Relaxed structures from a DFT study of Ti on Zr's site next to interstitial O in ZrO2 (P21/c)

They can include metastable forms, forms that only their symmetry keeps from distorting, and reference structures, such as a clean host or a free molecule. Many lattices were held, and may come from another functional. Learned potentials proposed many of the starting structures, and made any amorphous part.

A supercell with the defect (49 O, 1 Ti and 23 Zr atoms, charge +2), relaxed in r2SCAN:
73
Lattice="-6.0151 5.2249 5.2704 -6.0151 -5.2249 5.2704 3.43 0 10.5114" pbc="T T T"
O -3.476 0.878 3.451
Zr -1.767 -0.22 3.745
Zr -4.694 -2.829 4.168
Zr -4.671 2.38 4.167
O -2.956 -1.757 4.47
O -1.104 1.262 5.149
O -5.771 -1.275 5.4
O -0.64 -1.297 5.368
O -5.751 3.95 5.372
O -3.941 1.771 6.101
O -3.956 -3.489 6.175
Zr -2.236 -2.38 6.38
Zr -2.216 2.832 6.395
Zr -5.124 0.232 6.796
Zr 0.053 0.208 6.773
O -3.388 -0.834 7.077
O -6.539 -3.886 7.819
O -6.734 1.336 7.792
O -1.513 1.365 7.782
O -1.071 -1.355 7.992
O -6.23 -1.313 8.029
O -6.192 3.874 8.005
O -9.548 0.867 8.721
O 0.811 0.865 8.677
O -4.346 0.959 8.703
O -4.228 -4.523 8.86
Zr -7.845 -0.226 8.997
Zr -2.632 -0.199 8.985
Zr 2.538 -0.218 8.962
Zr -5.691 2.337 9.399
Zr -5.608 -2.727 9.484
O -3.895 3.657 9.577
O -3.808 -1.773 9.654
O -8.971 -1.739 9.757
O -4.192 5.011 10.018
O -7.151 1.246 10.434
O -1.974 1.293 10.402
O -1.49 -1.261 10.623
O -6.629 -1.28 10.657
O 0.38 1.724 11.325
O -4.759 1.76 11.257
O -4.811 -3.437 11.35
Zr -3.047 -2.401 11.607
Zr -3.01 2.793 11.67
Zr -11.116 0.138 12.021
Zr -5.907 0.242 12.033
Zr -0.805 0.201 12.045
O -4.214 -0.867 12.314
O 0.923 -0.873 12.346
O -9.293 -0.807 12.434
O -4.262 4.276 12.354
O -2.401 -3.895 12.983
O -2.379 1.337 13.035
O -7.557 1.285 13.072
O -1.899 3.865 13.244
O -1.909 -1.354 13.273
O -7.022 -1.285 13.323
O -5.179 0.917 13.919
Ti -8.324 -0.152 14.17
Zr -3.479 -0.227 14.261
Zr -6.372 -2.85 14.697
Zr -6.376 2.419 14.677
O -4.667 -1.729 14.984
O -4.661 3.509 14.991
O -7.923 1.229 15.582
O -2.82 -3.971 15.656
O -2.82 1.264 15.667
O -7.574 -1.253 15.831
O -5.656 1.742 16.595
Zr -3.895 -2.404 16.895
Zr -3.934 2.831 16.874
Zr -6.842 0.209 17.279
O -5.132 -0.905 17.603

A supercell with the defect (49 O, 1 Ti and 23 Zr atoms, charge +2), relaxed in HSE06:
73
Lattice="-6.0151 5.2249 5.2704 -6.0151 -5.2249 5.2704 3.43 0 10.5114" pbc="T T T"
O -3.458 0.9 3.428
Zr -1.768 -0.223 3.745
Zr -4.69 -2.831 4.17
Zr -4.663 2.377 4.168
O -2.97 -1.735 4.49
O -1.094 1.264 5.142
O -5.783 -1.278 5.409
O -0.651 -1.298 5.371
O -5.759 3.949 5.383
O -3.925 1.748 6.079
O -3.94 -3.51 6.152
Zr -2.237 -2.375 6.373
Zr -2.218 2.83 6.389
Zr -5.118 0.231 6.799
Zr 0.063 0.212 6.772
O -3.399 -0.856 7.098
O -6.516 -3.883 7.813
O -6.716 1.337 7.786
O -1.501 1.363 7.775
O -1.081 -1.357 7.997
O -6.243 -1.312 8.037
O -6.204 3.876 8.009
O -9.534 0.889 8.698
O 0.822 0.875 8.661
O -4.335 0.969 8.684
O -4.221 -4.545 8.883
Zr -7.848 -0.225 8.993
Zr -2.631 -0.203 8.983
Zr 2.535 -0.224 8.96
Zr -5.679 2.337 9.394
Zr -5.609 -2.719 9.495
O -3.912 3.701 9.594
O -3.816 -1.758 9.675
O -8.983 -1.716 9.777
O -4.232 5.025 10.012
O -7.132 1.25 10.423
O -1.958 1.289 10.398
O -1.499 -1.268 10.631
O -6.638 -1.28 10.661
O -4.745 1.752 11.236
O 0.398 1.701 11.303
O -4.816 -3.425 11.351
Zr -3.055 -2.393 11.61
Zr -3.01 2.798 11.671
Zr -11.111 0.139 12.02
Zr -0.8 0.202 12.046
Zr -5.896 0.251 12.029
O -4.218 -0.871 12.33
O 0.91 -0.894 12.367
O -9.293 -0.822 12.449
O -4.268 4.261 12.371
O -2.39 -3.894 12.973
O -2.364 1.34 13.028
O -7.548 1.276 13.063
O -1.921 -1.351 13.283
O -7.024 -1.283 13.328
O -1.909 3.867 13.251
O -5.167 0.937 13.896
Ti -8.309 -0.161 14.154
Zr -3.483 -0.226 14.262
Zr -6.363 -2.858 14.699
Zr -6.372 2.415 14.677
O -4.676 -1.714 15
O -4.671 3.523 15.01
O -2.805 -3.973 15.648
O -7.905 1.215 15.568
O -2.804 1.264 15.66
O -7.582 -1.263 15.834
O -5.641 1.721 16.573
Zr -3.899 -2.402 16.895
Zr -3.938 2.832 16.873
Zr -6.839 0.212 17.279
O -5.144 -0.924 17.621

A supercell with the defect (49 O, 1 Ti and 23 Zr atoms, charge +2), relaxed in PBEsol:
73
Lattice="-6.0151 5.2249 5.2704 -6.0151 -5.2249 5.2704 3.43 0 10.5114" pbc="T T T"
O -3.467 0.886 3.445
Zr -1.766 -0.227 3.745
Zr -4.697 -2.838 4.167
Zr -4.672 2.374 4.17
O -2.962 -1.75 4.477
O -1.103 1.261 5.151
O -5.774 -1.275 5.401
O -0.638 -1.295 5.365
O -5.758 3.951 5.372
O -3.935 1.765 6.097
O -3.949 -3.497 6.162
Zr -2.235 -2.372 6.378
Zr -2.214 2.842 6.399
Zr -5.128 0.239 6.797
Zr 0.049 0.216 6.774
O -3.397 -0.843 7.086
O -6.535 -3.884 7.818
O -6.735 1.335 7.788
O -1.511 1.365 7.782
O -1.074 -1.352 7.992
O -6.235 -1.314 8.031
O -6.199 3.872 8.002
O -9.54 0.874 8.711
O 0.818 0.874 8.668
O -4.344 0.962 8.697
O -4.232 -4.519 8.851
Zr -7.844 -0.234 8.999
Zr -2.632 -0.205 8.985
Zr 2.539 -0.224 8.959
Zr -5.697 2.329 9.396
Zr -5.612 -2.732 9.49
O -3.902 3.652 9.579
O -3.816 -1.764 9.666
O -8.98 -1.731 9.769
O -4.164 5.001 10.015
O -7.15 1.243 10.434
O -1.97 1.292 10.404
O -1.493 -1.259 10.623
O -6.632 -1.281 10.659
O -4.802 -3.444 11.341
O 0.387 1.719 11.318
O -4.754 1.756 11.25
Zr -3.044 -2.392 11.608
Zr -3.006 2.795 11.671
Zr -11.122 0.144 12.019
Zr -0.805 0.21 12.046
Zr -5.908 0.25 12.037
O -4.221 -0.874 12.325
O 0.915 -0.88 12.353
O -9.301 -0.809 12.442
O -4.264 4.275 12.351
O -2.397 -3.893 12.983
O -2.374 1.337 13.037
O -7.551 1.291 13.07
O -1.903 3.864 13.248
O -1.911 -1.355 13.274
O -7.025 -1.288 13.324
O -5.171 0.923 13.914
Ti -8.331 -0.15 14.172
Zr -3.475 -0.235 14.263
Zr -6.375 -2.854 14.698
Zr -6.378 2.412 14.676
O -4.674 -1.722 14.993
O -4.669 3.515 14.994
O -7.92 1.234 15.585
O -2.818 -3.972 15.653
O -2.816 1.263 15.667
O -7.579 -1.253 15.837
O -5.649 1.735 16.586
Zr -3.893 -2.394 16.896
Zr -3.935 2.837 16.872
Zr -6.843 0.215 17.28
O -5.14 -0.913 17.612

A supercell with the defect (49 O, 1 Ti and 23 Zr atoms, charge +2), relaxed in RPBE:
73
Lattice="-6.0151 5.2249 5.2704 -6.0151 -5.2249 5.2704 3.43 0 10.5114" pbc="T T T"
O -3.501 0.844 3.484
Zr -1.768 -0.221 3.746
Zr -4.698 -2.831 4.166
Zr -4.677 2.377 4.168
O -2.94 -1.787 4.439
O -1.116 1.259 5.158
O -5.759 -1.272 5.394
O -0.635 -1.293 5.368
O -5.74 3.955 5.363
O -3.962 1.8 6.128
O -3.974 -3.462 6.196
Zr -2.237 -2.377 6.38
Zr -2.216 2.836 6.393
Zr -5.128 0.236 6.796
Zr 0.041 0.21 6.782
O -3.372 -0.807 7.049
O -6.557 -3.886 7.827
O -6.75 1.337 7.797
O -1.527 1.369 7.789
O -1.063 -1.355 7.991
O -6.216 -1.317 8.023
O -6.183 3.871 8
O 0.793 0.843 8.708
O -4.36 0.94 8.727
O -4.226 -4.509 8.844
O -9.569 0.834 8.753
Zr -7.842 -0.231 8.998
Zr -2.632 -0.202 8.987
Zr 2.541 -0.22 8.963
Zr -5.701 2.333 9.401
Zr -5.61 -2.731 9.484
O -3.88 3.632 9.548
O -3.796 -1.796 9.63
O -8.949 -1.776 9.723
O -4.18 4.993 10.007
O -7.166 1.241 10.44
O -1.989 1.291 10.407
O -1.48 -1.255 10.617
O -6.618 -1.275 10.652
O -4.772 1.778 11.279
O -4.817 -3.43 11.369
O 0.357 1.757 11.359
Zr -3.042 -2.401 11.604
Zr -3.007 2.797 11.673
Zr -11.121 0.145 12.016
Zr -5.907 0.245 12.034
Zr -0.811 0.205 12.045
O -4.2 -0.851 12.291
O 0.941 -0.837 12.317
O -4.26 4.285 12.347
O -9.286 -0.786 12.399
O -2.414 -3.893 12.99
O -2.394 1.34 13.043
O -7.558 1.299 13.071
O -1.887 3.862 13.24
O -1.897 -1.359 13.264
O -7.013 -1.292 13.315
O -5.192 0.891 13.948
Ti -8.32 -0.146 14.168
Zr -3.476 -0.234 14.263
Zr -6.378 -2.85 14.7
Zr -6.374 2.419 14.678
O -4.652 -1.755 14.961
O -4.645 3.484 14.971
O -7.929 1.234 15.591
O -2.836 -3.972 15.663
O -2.834 1.26 15.675
O -7.56 -1.251 15.832
O -5.675 1.774 16.629
Zr -3.893 -2.403 16.897
Zr -3.932 2.836 16.878
Zr -6.841 0.212 17.282
O -5.113 -0.875 17.575
